Relaxed crystal structures

Lu12Y11MoO26(O2)11 (Cm), relaxed in r2SCAN:
{"group": "Cm", "cell": {"a": 14.661, "b": 10.938, "c": 13.268, "beta": 122.57}, "sites": [["Lu", "2a", 0, 0, 0], ["Lu", "2a", 0.243, 0, 0.7498], ["Lu", "2a", 0.4931, 0, 0.5057], ["Lu", "2a", 0.741, 0, 0.2477], ["Lu", "4b", 0.2459, 0.1682, 0.2503], ["Lu", "4b", 0.2532, 0.3335, 0.7546], ["Lu", "4b", 0.4944, 0.3334, 0.4985], ["Lu", "4b", 0.499, 0.1616, 0.0021], ["Y", "2a", 0.1717, 0, 0.4495], ["Y", "2a", 0.4276, 0, 0.2058], ["Y", "2a", 0.9307, 0, 0.7025], ["Y", "4b", 0.1767, 0.3346, 0.4555], ["Y", "4b", 0.1794, 0.1682, 0.9532], ["Y", "4b", 0.4252, 0.3315, 0.1983], ["Y", "4b", 0.4269, 0.1566, 0.6964], ["Mo", "2a", 0.6859, 0, 0.9415], ["O", "2a", 0.0252, 0, 0.1908], ["O", "2a", 0.0762, 0, 0.8918], ["O", "2a", 0.0946, 0, 0.5653], ["O", "2a", 0.1445, 0, 0.2551], ["O", "2a", 0.2793, 0, 0.9446], ["O", "2a", 0.3039, 0, 0.6356], ["O", "2a", 0.3476, 0, 0.316], ["O", "2a", 0.3983, 0, 0.012], ["O", "2a", 0.4928, 0, 0.6639], ["O", "2a", 0.57, 0, 0.3905], ["O", "2a", 0.6, 0, 0.0707], ["O", "2a", 0.6831, 0, 0.8073], ["O", "2a", 0.7771, 0, 0.441], ["O", "2a", 0.802, 0, 0.1121], ["O", "2a", 0.8616, 0, 0.8172], ["O", "2a", 0.8964, 0, 0.5071], ["O", "4b", 0.0266, 0.3328, 0.1913], ["O", "4b", 0.0321, 0.1717, 0.6974], ["O", "4b", 0.0669, 0.1683, 0.3878], ["O", "4b", 0.0858, 0.3572, 0.8969], ["O", "4b", 0.1013, 0.171, 0.0626], ["O", "4b", 0.1041, 0.3343, 0.5721], ["O", "4b", 0.1456, 0.3323, 0.2598], ["O", "4b", 0.1513, 0.1694, 0.7617], ["O", "4b", 0.2745, 0.1685, 0.4394], ["O", "4b", 0.2833, 0.3304, 0.9516], ["O", "4b", 0.3205, 0.1654, 0.1406], ["O", "4b", 0.3219, 0.3332, 0.6401], ["O", "4b", 0.3486, 0.3392, 0.3089], ["O", "4b", 0.357, 0.1658, 0.8194], ["O", "4b", 0.3927, 0.1774, 0.4999], ["O", "4b", 0.4015, 0.3341, 0.0095]]}

Lu12Y11AgO24(O2)12 (Cm), relaxed in r2SCAN:
{"group": "Cm", "cell": {"a": 14.595, "b": 10.893, "c": 13.39, "beta": 122.33}, "sites": [["Ag", "2a", 0, 0, 0], ["Lu", "2a", 0.0525, 0, 0.3018], ["Lu", "2a", 0.3061, 0, 0.0535], ["Lu", "2a", 0.5565, 0, 0.8065], ["Lu", "2a", 0.8043, 0, 0.5501], ["Lu", "4b", 0.0549, 0.3337, 0.3038], ["Lu", "4b", 0.0567, 0.1676, 0.8019], ["Lu", "4b", 0.3053, 0.1669, 0.5548], ["Lu", "4b", 0.3089, 0.3371, 0.0564], ["Y", "2a", 0.2389, 0, 0.7581], ["Y", "2a", 0.4887, 0, 0.5103], ["Y", "2a", 0.7381, 0, 0.2559], ["Y", "4b", 0.2365, 0.1653, 0.2599], ["Y", "4b", 0.2405, 0.3349, 0.7609], ["Y", "4b", 0.4871, 0.1691, 0.009], ["Y", "4b", 0.4884, 0.3327, 0.5076], ["O", "2a", 0.089, 0, 0.4968], ["O", "2a", 0.1293, 0, 0.1968], ["O", "2a", 0.1605, 0, 0.8697], ["O", "2a", 0.2083, 0, 0.5656], ["O", "2a", 0.3374, 0, 0.2447], ["O", "2a", 0.3801, 0, 0.9444], ["O", "2a", 0.4122, 0, 0.6241], ["O", "2a", 0.4566, 0, 0.3153], ["O", "2a", 0.5859, 0, 0.9959], ["O", "2a", 0.6311, 0, 0.6967], ["O", "2a", 0.6611, 0, 0.3693], ["O", "2a", 0.7054, 0, 0.063], ["O", "2a", 0.8384, 0, 0.7414], ["O", "2a", 0.8803, 0, 0.4428], ["O", "2a", 0.9049, 0, 0.1318], ["O", "2a", 0.9541, 0, 0.814], ["O", "4b", 0.0892, 0.3347, 0.4962], ["O", "4b", 0.0908, 0.1656, 0.9944], ["O", "4b", 0.1296, 0.3324, 0.1939], ["O", "4b", 0.1316, 0.1678, 0.6944], ["O", "4b", 0.1611, 0.1678, 0.3729], ["O", "4b", 0.1624, 0.3322, 0.8724], ["O", "4b", 0.2065, 0.1645, 0.0653], ["O", "4b", 0.2084, 0.3348, 0.566], ["O", "4b", 0.3377, 0.3294, 0.2473], ["O", "4b", 0.3403, 0.1681, 0.7481], ["O", "4b", 0.3802, 0.1656, 0.4463], ["O", "4b", 0.3819, 0.3368, 0.9464], ["O", "4b", 0.4109, 0.1663, 0.1208], ["O", "4b", 0.4122, 0.3347, 0.6212], ["O", "4b", 0.457, 0.3302, 0.3157], ["O", "4b", 0.4595, 0.1688, 0.8162]]}

Lu12Y11MoO26(O2)11 (Cm), relaxed in HSEsol:
{"group": "Cm", "cell": {"a": 14.506, "b": 10.829, "c": 13.16, "beta": 122.28}, "sites": [["Lu", "2a", 0, 0, 0], ["Lu", "2a", 0.2436, 0, 0.7501], ["Lu", "2a", 0.4936, 0, 0.5059], ["Lu", "2a", 0.742, 0, 0.2478], ["Lu", "4b", 0.2462, 0.168, 0.2504], ["Lu", "4b", 0.2532, 0.3336, 0.7549], ["Lu", "4b", 0.4949, 0.3333, 0.4988], ["Lu", "4b", 0.4995, 0.1619, 0.002], ["Y", "2a", 0.1733, 0, 0.4507], ["Y", "2a", 0.4289, 0, 0.207], ["Y", "2a", 0.9319, 0, 0.7032], ["Y", "4b", 0.1782, 0.3346, 0.4564], ["Y", "4b", 0.1809, 0.168, 0.9544], ["Y", "4b", 0.4267, 0.3314, 0.1994], ["Y", "4b", 0.4285, 0.1568, 0.6977], ["Mo", "2a", 0.6864, 0, 0.9439], ["O", "2a", 0.0269, 0, 0.1917], ["O", "2a", 0.077, 0, 0.8919], ["O", "2a", 0.0959, 0, 0.5655], ["O", "2a", 0.1439, 0, 0.2555], ["O", "2a", 0.2816, 0, 0.9459], ["O", "2a", 0.3055, 0, 0.6361], ["O", "2a", 0.3488, 0, 0.3163], ["O", "2a", 0.3983, 0, 0.0124], ["O", "2a", 0.4949, 0, 0.6654], ["O", "2a", 0.5712, 0, 0.3909], ["O", "2a", 0.6028, 0, 0.0689], ["O", "2a", 0.6848, 0, 0.8109], ["O", "2a", 0.779, 0, 0.442], ["O", "2a", 0.8039, 0, 0.1132], ["O", "2a", 0.8622, 0, 0.8172], ["O", "2a", 0.8959, 0, 0.5073], ["O", "4b", 0.0285, 0.3333, 0.1922], ["O", "4b", 0.0337, 0.1715, 0.6982], ["O", "4b", 0.068, 0.1684, 0.3878], ["O", "4b", 0.0869, 0.3565, 0.8973], ["O", "4b", 0.1022, 0.1706, 0.063], ["O", "4b", 0.105, 0.3339, 0.5721], ["O", "4b", 0.1453, 0.3329, 0.2596], ["O", "4b", 0.1506, 0.1693, 0.762], ["O", "4b", 0.2759, 0.1686, 0.4402], ["O", "4b", 0.2848, 0.3305, 0.9533], ["O", "4b", 0.3216, 0.1652, 0.141], ["O", "4b", 0.3229, 0.3332, 0.6404], ["O", "4b", 0.3498, 0.3388, 0.3095], ["O", "4b", 0.3578, 0.1659, 0.8197], ["O", "4b", 0.3921, 0.1769, 0.5005], ["O", "4b", 0.4007, 0.3341, 0.01]]}

Lu12Y11AgO24(O2)12 (Cm), relaxed in HSEsol:
{"group": "Cm", "cell": {"a": 14.456, "b": 10.79, "c": 13.277, "beta": 122.19}, "sites": [["Ag", "2a", 0, 0, 0], ["Lu", "2a", 0.051, 0, 0.3025], ["Lu", "2a", 0.3049, 0, 0.0543], ["Lu", "2a", 0.5554, 0, 0.8073], ["Lu", "2a", 0.8031, 0, 0.5509], ["Lu", "4b", 0.0537, 0.3337, 0.3045], ["Lu", "4b", 0.0556, 0.1677, 0.8026], ["Lu", "4b", 0.3041, 0.1669, 0.5556], ["Lu", "4b", 0.3077, 0.3372, 0.0575], ["Y", "2a", 0.2383, 0, 0.7592], ["Y", "2a", 0.488, 0, 0.5113], ["Y", "2a", 0.7376, 0, 0.257], ["Y", "4b", 0.2357, 0.165, 0.2608], ["Y", "4b", 0.2401, 0.3351, 0.7623], ["Y", "4b", 0.4864, 0.1693, 0.01], ["Y", "4b", 0.4877, 0.3326, 0.5087], ["O", "2a", 0.0889, 0, 0.4985], ["O", "2a", 0.1267, 0, 0.1951], ["O", "2a", 0.1598, 0, 0.8701], ["O", "2a", 0.206, 0, 0.5661], ["O", "2a", 0.3375, 0, 0.2466], ["O", "2a", 0.3795, 0, 0.945], ["O", "2a", 0.4115, 0, 0.6247], ["O", "2a", 0.4546, 0, 0.3159], ["O", "2a", 0.5855, 0, 0.9974], ["O", "2a", 0.6305, 0, 0.6973], ["O", "2a", 0.6603, 0, 0.3697], ["O", "2a", 0.7027, 0, 0.0633], ["O", "2a", 0.8384, 0, 0.7434], ["O", "2a", 0.8796, 0, 0.4436], ["O", "2a", 0.9033, 0, 0.1335], ["O", "2a", 0.9524, 0, 0.8157], ["O", "4b", 0.0891, 0.3346, 0.4977], ["O", "4b", 0.0901, 0.1639, 0.9958], ["O", "4b", 0.1289, 0.3323, 0.1943], ["O", "4b", 0.1311, 0.168, 0.6951], ["O", "4b", 0.1602, 0.1675, 0.3732], ["O", "4b", 0.162, 0.3321, 0.8732], ["O", "4b", 0.2041, 0.1634, 0.0659], ["O", "4b", 0.2062, 0.3347, 0.5666], ["O", "4b", 0.3374, 0.3289, 0.249], ["O", "4b", 0.3403, 0.1683, 0.75], ["O", "4b", 0.3794, 0.1655, 0.4469], ["O", "4b", 0.3826, 0.339, 0.9478], ["O", "4b", 0.41, 0.1665, 0.121], ["O", "4b", 0.4115, 0.3347, 0.6218], ["O", "4b", 0.4545, 0.3299, 0.3162], ["O", "4b", 0.4574, 0.1688, 0.8168]]}

Lu11Y12PdO24(O2)12 (Cm), relaxed in r2SCAN:
{"group": "Cm", "cell": {"a": 14.542, "b": 10.923, "c": 13.323, "beta": 121.91}, "sites": [["Lu", "2a", 0, 0, 0], ["Lu", "2a", 0.2494, 0, 0.7496], ["Lu", "2a", 0.4993, 0, 0.4986], ["Lu", "4b", 0.2494, 0.1678, 0.25], ["Lu", "4b", 0.2501, 0.3337, 0.75], ["Lu", "4b", 0.4996, 0.1659, 0.9993], ["Lu", "4b", 0.4999, 0.3322, 0.4998], ["Y", "2a", 0.0662, 0, 0.2949], ["Y", "2a", 0.3164, 0, 0.0453], ["Y", "2a", 0.5657, 0, 0.7932], ["Y", "2a", 0.8172, 0, 0.5446], ["Y", "4b", 0.0668, 0.167, 0.7954], ["Y", "4b", 0.0675, 0.3342, 0.294], ["Y", "4b", 0.3163, 0.1668, 0.5449], ["Y", "4b", 0.3165, 0.3338, 0.0455], ["Pd", "2a", 0.7534, 0, 0.2502], ["O", "2a", 0.0966, 0, 0.489], ["O", "2a", 0.1438, 0, 0.1826], ["O", "2a", 0.1742, 0, 0.8591], ["O", "2a", 0.2158, 0, 0.5572], ["O", "2a", 0.3472, 0, 0.2391], ["O", "2a", 0.3929, 0, 0.932], ["O", "2a", 0.4237, 0, 0.608], ["O", "2a", 0.4665, 0, 0.3068], ["O", "2a", 0.5971, 0, 0.987], ["O", "2a", 0.6432, 0, 0.6814], ["O", "2a", 0.6753, 0, 0.3607], ["O", "2a", 0.7146, 0, 0.0609], ["O", "2a", 0.8474, 0, 0.7387], ["O", "2a", 0.8959, 0, 0.4347], ["O", "2a", 0.9243, 0, 0.1089], ["O", "2a", 0.9666, 0, 0.8076], ["O", "4b", 0.0974, 0.167, 0.9894], ["O", "4b", 0.0973, 0.3337, 0.488], ["O", "4b", 0.1417, 0.3319, 0.1807], ["O", "4b", 0.1438, 0.1673, 0.6825], ["O", "4b", 0.174, 0.1666, 0.3591], ["O", "4b", 0.1747, 0.3344, 0.8596], ["O", "4b", 0.2165, 0.3336, 0.5575], ["O", "4b", 0.2166, 0.1671, 0.0577], ["O", "4b", 0.347, 0.1666, 0.7388], ["O", "4b", 0.3473, 0.335, 0.2398], ["O", "4b", 0.3935, 0.1667, 0.432], ["O", "4b", 0.3937, 0.3334, 0.9323], ["O", "4b", 0.4237, 0.1671, 0.1089], ["O", "4b", 0.4249, 0.3329, 0.6094], ["O", "4b", 0.4652, 0.3333, 0.3071], ["O", "4b", 0.4662, 0.1663, 0.8071]]}

Lu11Y12ZrO26(O2)11 (P1), relaxed in r2SCAN:
{"group": "P1", "cell": {"a": 9.148, "b": 9.137, "c": 12.478, "alpha": 104.41, "beta": 106.14, "gamma": 106.38}, "sites": [["Zr", "1a", 0.9989, 1.0059, 0.9975], ["Lu", "1a", 0.4999, 0.7515, 0.2497], ["Lu", "1a", 0.0004, 0.5027, 0.503], ["Lu", "1a", 0.5002, 0.2501, 0.7492], ["Lu", "1a", 0.8333, 0.0854, 0.251], ["Lu", "1a", 0.3335, 0.8351, 0.5015], ["Lu", "1a", 0.8321, 0.5802, 0.7486], ["Lu", "1a", 0.3312, 0.3319, 0.0009], ["Lu", "1a", 0.6634, 0.165, 0.4954], ["Lu", "1a", 0.1768, 0.9203, 0.761], ["Lu", "1a", 0.6698, 0.6647, 0], ["Lu", "1a", 0.1636, 0.4202, 0.2535], ["Y", "1a", 0.4291, 0.0943, 0.1911], ["Y", "1a", 0.9406, 0.8504, 0.4565], ["Y", "1a", 0.4405, 0.5969, 0.7024], ["Y", "1a", 0.9357, 0.3535, 0.9545], ["Y", "1a", 0.272, 0.1823, 0.4533], ["Y", "1a", 0.7715, 0.9313, 0.7008], ["Y", "1a", 0.2751, 0.6829, 0.952], ["Y", "1a", 0.7711, 0.4338, 0.2047], ["Y", "1a", 0.1047, 0.264, 0.7042], ["Y", "1a", 0.6024, 0.0124, 0.9517], ["Y", "1a", 0.1055, 0.7677, 0.2044], ["Y", "1a", 0.6026, 0.5126, 0.4501], ["O", "1a", 0.4767, 0.2375, 0.3838], ["O", "1a", 0.6263, 0.0217, 0.3133], ["O", "1a", 0.1058, 0.1534, 0.2618], ["O", "1a", 0.1471, 0.0324, 0.1873], ["O", "1a", 0.9845, 0.9909, 0.6443], ["O", "1a", 0.1313, 0.7748, 0.5711], ["O", "1a", 0.6073, 0.9025, 0.5085], ["O", "1a", 0.6605, 0.7833, 0.4426], ["O", "1a", 0.4922, 0.7349, 0.8893], ["O", "1a", 0.6316, 0.5195, 0.8165], ["O", "1a", 0.1012, 0.6472, 0.758], ["O", "1a", 0.1604, 0.5325, 0.6943], ["O", "1a", 0.9802, 0.4966, 0.1416], ["O", "1a", 0.1095, 0.2701, 0.0694], ["O", "1a", 0.6069, 0.4011, 0.0098], ["O", "1a", 0.6586, 0.2823, 0.942], ["O", "1a", 0.3152, 0.3248, 0.6405], ["O", "1a", 0.4622, 0.1068, 0.5655], ["O", "1a", 0.9402, 0.2356, 0.5105], ["O", "1a", 0.9929, 0.1172, 0.4436], ["O", "1a", 0.8226, 0.0742, 0.8908], ["O", "1a", 0.9604, 0.859, 0.8251], ["O", "1a", 0.4463, 0.9892, 0.7581], ["O", "1a", 0.4962, 0.8669, 0.6928], ["O", "1a", 0.3132, 0.8227, 0.1398], ["O", "1a", 0.4641, 0.6071, 0.0673], ["O", "1a", 0.9458, 0.7444, 0.0098], ["O", "1a", 0.9942, 0.6218, 0.9427], ["O", "1a", 0.8166, 0.5777, 0.3919], ["O", "1a", 0.9603, 0.358, 0.3191], ["O", "1a", 0.4358, 0.4851, 0.2573], ["O", "1a", 0.495, 0.3702, 0.1936], ["O", "1a", 0.1463, 0.4049, 0.8918], ["O", "1a", 0.2979, 0.1912, 0.8182], ["O", "1a", 0.7745, 0.3179, 0.7593], ["O", "1a", 0.8245, 0.1988, 0.6904], ["O", "1a", 0.6502, 0.1592, 0.1392], ["O", "1a", 0.8052, 0.9444, 0.0655], ["O", "1a", 0.2462, 0.0857, 0.0144], ["O", "1a", 0.3418, 0.929, 0.9358], ["O", "1a", 0.1489, 0.9093, 0.3914], ["O", "1a", 0.2946, 0.6904, 0.3181], ["O", "1a", 0.7758, 0.8213, 0.2599], ["O", "1a", 0.8277, 0.7015, 0.1934], ["O", "1a", 0.6511, 0.6579, 0.6393], ["O", "1a", 0.7908, 0.4359, 0.5644], ["O", "1a", 0.2739, 0.5698, 0.5103], ["O", "1a", 0.3265, 0.4505, 0.4439]]}

Lu11Y12HfO26(O2)11 (P1), relaxed in r2SCAN:
{"group": "P1", "cell": {"a": 9.148, "b": 9.132, "c": 12.474, "alpha": 104.4, "beta": 106.14, "gamma": 106.4}, "sites": [["Hf", "1a", 0.998, 1.0057, 0.9973], ["Lu", "1a", 0.4998, 0.7514, 0.2497], ["Lu", "1a", 0.0002, 0.5027, 0.5031], ["Lu", "1a", 0.5001, 0.2501, 0.7492], ["Lu", "1a", 0.8334, 0.0855, 0.2508], ["Lu", "1a", 0.3334, 0.8349, 0.5015], ["Lu", "1a", 0.832, 0.5806, 0.7488], ["Lu", "1a", 0.3309, 0.3316, 0.0009], ["Lu", "1a", 0.6631, 0.1648, 0.4951], ["Lu", "1a", 0.1767, 0.9205, 0.7617], ["Lu", "1a", 0.67, 0.6649, 0.0001], ["Lu", "1a", 0.1632, 0.4196, 0.2534], ["Y", "1a", 0.4284, 0.0938, 0.1903], ["Y", "1a", 0.9407, 0.8505, 0.4566], ["Y", "1a", 0.4404, 0.5971, 0.7026], ["Y", "1a", 0.9355, 0.3532, 0.9545], ["Y", "1a", 0.272, 0.1824, 0.4535], ["Y", "1a", 0.7715, 0.9312, 0.7009], ["Y", "1a", 0.2751, 0.683, 0.9521], ["Y", "1a", 0.771, 0.4338, 0.2047], ["Y", "1a", 0.1045, 0.264, 0.7044], ["Y", "1a", 0.6025, 0.0124, 0.9516], ["Y", "1a", 0.1054, 0.7678, 0.2042], ["Y", "1a", 0.6023, 0.5123, 0.45], ["O", "1a", 0.4761, 0.2369, 0.3833], ["O", "1a", 0.6263, 0.0216, 0.3131], ["O", "1a", 0.1059, 0.1532, 0.2622], ["O", "1a", 0.1451, 0.0323, 0.1855], ["O", "1a", 0.9845, 0.9909, 0.6445], ["O", "1a", 0.1312, 0.7749, 0.5713], ["O", "1a", 0.6072, 0.9024, 0.5084], ["O", "1a", 0.6604, 0.7832, 0.4426], ["O", "1a", 0.4923, 0.735, 0.8895], ["O", "1a", 0.6317, 0.5197, 0.8166], ["O", "1a", 0.1011, 0.6473, 0.7582], ["O", "1a", 0.1604, 0.5327, 0.6945], ["O", "1a", 0.9802, 0.4966, 0.1415], ["O", "1a", 0.1075, 0.2677, 0.0694], ["O", "1a", 0.6068, 0.401, 0.0097], ["O", "1a", 0.6585, 0.2823, 0.942], ["O", "1a", 0.3151, 0.3249, 0.6407], ["O", "1a", 0.4622, 0.1069, 0.5655], ["O", "1a", 0.9401, 0.2356, 0.5106], ["O", "1a", 0.9929, 0.1173, 0.4436], ["O", "1a", 0.8232, 0.0736, 0.891], ["O", "1a", 0.96, 0.8594, 0.8258], ["O", "1a", 0.4461, 0.9892, 0.7582], ["O", "1a", 0.4961, 0.867, 0.6928], ["O", "1a", 0.3132, 0.8225, 0.1398], ["O", "1a", 0.4642, 0.607, 0.0673], ["O", "1a", 0.9464, 0.7463, 0.0098], ["O", "1a", 0.9942, 0.6226, 0.9429], ["O", "1a", 0.8163, 0.5777, 0.3919], ["O", "1a", 0.9601, 0.3581, 0.3192], ["O", "1a", 0.4352, 0.4845, 0.2569], ["O", "1a", 0.4948, 0.3698, 0.1934], ["O", "1a", 0.1461, 0.4047, 0.8922], ["O", "1a", 0.2979, 0.1915, 0.8184], ["O", "1a", 0.7745, 0.318, 0.7595], ["O", "1a", 0.8244, 0.1989, 0.6904], ["O", "1a", 0.6502, 0.1591, 0.1391], ["O", "1a", 0.8064, 0.9451, 0.065], ["O", "1a", 0.2442, 0.085, 0.0137], ["O", "1a", 0.3422, 0.9295, 0.9364], ["O", "1a", 0.1489, 0.9093, 0.3912], ["O", "1a", 0.2944, 0.6902, 0.3181], ["O", "1a", 0.7758, 0.8213, 0.2597], ["O", "1a", 0.8277, 0.7014, 0.1934], ["O", "1a", 0.6509, 0.6578, 0.6392], ["O", "1a", 0.7905, 0.4359, 0.5644], ["O", "1a", 0.2738, 0.5697, 0.5104], ["O", "1a", 0.3263, 0.4504, 0.4439]]}

Lu12Y11NbO26(O2)11 (P1), relaxed in r2SCAN:
{"group": "P1", "cell": {"a": 9.166, "b": 9.203, "c": 12.358, "alpha": 104.81, "beta": 105.96, "gamma": 106.72}, "sites": [["Lu", "1a", 0, 0.0001, 0.0002], ["Lu", "1a", 0.4895, 0.7486, 0.2514], ["Lu", "1a", -0.0095, 0.4965, 0.4987], ["Lu", "1a", 0.4931, 0.2517, 0.7576], ["Lu", "1a", 0.836, 0.0758, 0.2487], ["Lu", "1a", 0.3253, 0.8395, 0.5024], ["Lu", "1a", 0.8248, 0.5818, 0.744], ["Lu", "1a", 0.3403, 0.352, 0.0323], ["Lu", "1a", 0.6651, 0.1702, 0.5084], ["Lu", "1a", 0.1618, 0.919, 0.7511], ["Lu", "1a", 0.6632, 0.6655, -0.0016], ["Lu", "1a", 0.1669, 0.4277, 0.2509], ["Nb", "1a", 0.4553, 0.0994, 0.2138], ["Y", "1a", 0.9313, 0.846, 0.4531], ["Y", "1a", 0.4328, 0.5925, 0.6957], ["Y", "1a", 0.9329, 0.3464, 0.9516], ["Y", "1a", 0.2631, 0.1805, 0.4558], ["Y", "1a", 0.7647, 0.925, 0.6994], ["Y", "1a", 0.2689, 0.6832, 0.9506], ["Y", "1a", 0.7656, 0.4204, 0.1992], ["Y", "1a", 0.1051, 0.2662, 0.7126], ["Y", "1a", 0.5982, 0.0028, 0.9467], ["Y", "1a", 0.0976, 0.7722, 0.2028], ["Y", "1a", 0.5806, 0.5001, 0.4213], ["O", "1a", 0.4663, 0.2155, 0.3793], ["O", "1a", 0.6211, 0.0356, 0.318], ["O", "1a", 0.1151, 0.1539, 0.2596], ["O", "1a", 0.1757, 0.0421, 0.1931], ["O", "1a", 0.9785, 0.9931, 0.6415], ["O", "1a", 0.12, 0.7689, 0.5652], ["O", "1a", 0.6008, 0.9025, 0.5076], ["O", "1a", 0.6549, 0.7847, 0.4411], ["O", "1a", 0.4783, 0.7355, 0.8846], ["O", "1a", 0.6246, 0.5193, 0.8141], ["O", "1a", 0.1004, 0.6502, 0.7565], ["O", "1a", 0.1537, 0.5296, 0.6919], ["O", "1a", 0.9789, 0.496, 0.1396], ["O", "1a", 0.1141, 0.2663, 0.0658], ["O", "1a", 0.6001, 0.404, 0.0127], ["O", "1a", 0.655, 0.2801, 0.9537], ["O", "1a", 0.3091, 0.3229, 0.6446], ["O", "1a", 0.4558, 0.1094, 0.5702], ["O", "1a", 0.9375, 0.2346, 0.5136], ["O", "1a", 0.9857, 0.1145, 0.4436], ["O", "1a", 0.8096, 0.0713, 0.8879], ["O", "1a", 0.9567, 0.8535, 0.8151], ["O", "1a", 0.4337, 0.9835, 0.7578], ["O", "1a", 0.4878, 0.8647, 0.6922], ["O", "1a", 0.3242, 0.8496, 0.1431], ["O", "1a", 0.4607, 0.6158, 0.0657], ["O", "1a", 0.9367, 0.7354, 0.0072], ["O", "1a", 0.9926, 0.6176, 0.9429], ["O", "1a", 0.8108, 0.5736, 0.3852], ["O", "1a", 0.9479, 0.3451, 0.3121], ["O", "1a", 0.4055, 0.5058, 0.2415], ["O", "1a", 0.52, 0.3099, 0.2117], ["O", "1a", 0.1507, 0.4133, 0.9004], ["O", "1a", 0.2902, 0.1893, 0.8262], ["O", "1a", 0.7663, 0.3195, 0.7588], ["O", "1a", 0.8247, 0.2002, 0.6983], ["O", "1a", 0.6282, 0.1107, 0.136], ["O", "1a", 0.7989, 0.934, 0.0647], ["O", "1a", 0.2905, 0.0626, 0.0283], ["O", "1a", 0.3209, 0.9469, 0.9402], ["O", "1a", 0.1381, 0.9146, 0.3915], ["O", "1a", 0.2802, 0.7097, 0.3187], ["O", "1a", 0.7673, 0.8175, 0.2598], ["O", "1a", 0.8194, 0.6976, 0.1931], ["O", "1a", 0.6405, 0.6519, 0.6304], ["O", "1a", 0.78, 0.4328, 0.5575], ["O", "1a", 0.2651, 0.5667, 0.5036], ["O", "1a", 0.3191, 0.4445, 0.4416]]}

Lu11Y12TaO26(O2)11 (P1), relaxed in r2SCAN:
{"group": "P1", "cell": {"a": 9.172, "b": 9.224, "c": 12.358, "alpha": 105.04, "beta": 105.94, "gamma": 106.39}, "sites": [["Ta", "1a", 0.9805, 1.0045, 0.99], ["Lu", "1a", 0.4997, 0.7522, 0.2513], ["Lu", "1a", -0.0003, 0.5084, 0.5076], ["Lu", "1a", 0.4985, 0.2478, 0.748], ["Lu", "1a", 0.8373, 0.1015, 0.2584], ["Lu", "1a", 0.3281, 0.8317, 0.4915], ["Lu", "1a", 0.8499, 0.6052, 0.7866], ["Lu", "1a", 0.3336, 0.327, 0.0002], ["Lu", "1a", 0.6685, 0.1743, 0.503], ["Lu", "1a", 0.1701, 0.9201, 0.747], ["Lu", "1a", 0.659, 0.6588, -0.0009], ["Lu", "1a", 0.1639, 0.4156, 0.2521], ["Y", "1a", 0.4327, 0.0977, 0.2029], ["Y", "1a", 0.9389, 0.8477, 0.4436], ["Y", "1a", 0.4415, 0.6015, 0.7046], ["Y", "1a", 0.9423, 0.3527, 0.9498], ["Y", "1a", 0.272, 0.1797, 0.4528], ["Y", "1a", 0.7677, 0.9283, 0.6919], ["Y", "1a", 0.2657, 0.6717, 0.9507], ["Y", "1a", 0.7696, 0.4332, 0.2049], ["Y", "1a", 0.1058, 0.261, 0.7001], ["Y", "1a", 0.6007, 0.0242, 0.9555], ["Y", "1a", 0.0947, 0.749, 0.1762], ["Y", "1a", 0.6081, 0.516, 0.4592], ["O", "1a", 0.4815, 0.2436, 0.3918], ["O", "1a", 0.6292, 0.0253, 0.3183], ["O", "1a", 0.114, 0.1536, 0.2619], ["O", "1a", 0.1365, 0.0318, 0.1717], ["O", "1a", 0.9827, 0.9899, 0.6346], ["O", "1a", 0.1286, 0.7753, 0.5614], ["O", "1a", 0.6021, 0.9024, 0.5028], ["O", "1a", 0.663, 0.7831, 0.4447], ["O", "1a", 0.495, 0.7526, 0.8982], ["O", "1a", 0.6198, 0.5132, 0.8182], ["O", "1a", 0.1064, 0.6612, 0.7605], ["O", "1a", 0.1632, 0.5393, 0.7008], ["O", "1a", 0.9776, 0.4837, 0.1409], ["O", "1a", 0.1159, 0.2539, 0.0625], ["O", "1a", 0.606, 0.4005, 0.0093], ["O", "1a", 0.6606, 0.2839, 0.9419], ["O", "1a", 0.3164, 0.3275, 0.6411], ["O", "1a", 0.4585, 0.1018, 0.5639], ["O", "1a", 0.9411, 0.2391, 0.5093], ["O", "1a", 0.9966, 0.1201, 0.4448], ["O", "1a", 0.8176, 0.066, 0.8845], ["O", "1a", 0.9745, 0.8846, 0.8245], ["O", "1a", 0.4423, 0.9853, 0.7584], ["O", "1a", 0.4918, 0.8654, 0.6889], ["O", "1a", 0.3233, 0.8292, 0.1414], ["O", "1a", 0.4561, 0.5984, 0.0674], ["O", "1a", 0.8806, 0.7862, -0.0246], ["O", "1a", 1.0223, 0.6015, 0.9609], ["O", "1a", 0.8134, 0.5799, 0.3923], ["O", "1a", 0.9614, 0.3638, 0.3224], ["O", "1a", 0.4358, 0.4845, 0.2602], ["O", "1a", 0.4912, 0.366, 0.1952], ["O", "1a", 0.1569, 0.3923, 0.8884], ["O", "1a", 0.2984, 0.1835, 0.8153], ["O", "1a", 0.7707, 0.3195, 0.7591], ["O", "1a", 0.8282, 0.2022, 0.6949], ["O", "1a", 0.6385, 0.1652, 0.1437], ["O", "1a", 0.8284, 1.0216, 0.0775], ["O", "1a", 0.2553, 0.0617, 0.0092], ["O", "1a", 0.3164, 0.9494, 0.9433], ["O", "1a", 0.1475, 0.9062, 0.3783], ["O", "1a", 0.2878, 0.6834, 0.3077], ["O", "1a", 0.7726, 0.8248, 0.2457], ["O", "1a", 0.8287, 0.6998, 0.1884], ["O", "1a", 0.6583, 0.6643, 0.6514], ["O", "1a", 0.7961, 0.4423, 0.5706], ["O", "1a", 0.2749, 0.5723, 0.5111], ["O", "1a", 0.3271, 0.4507, 0.4458]]}
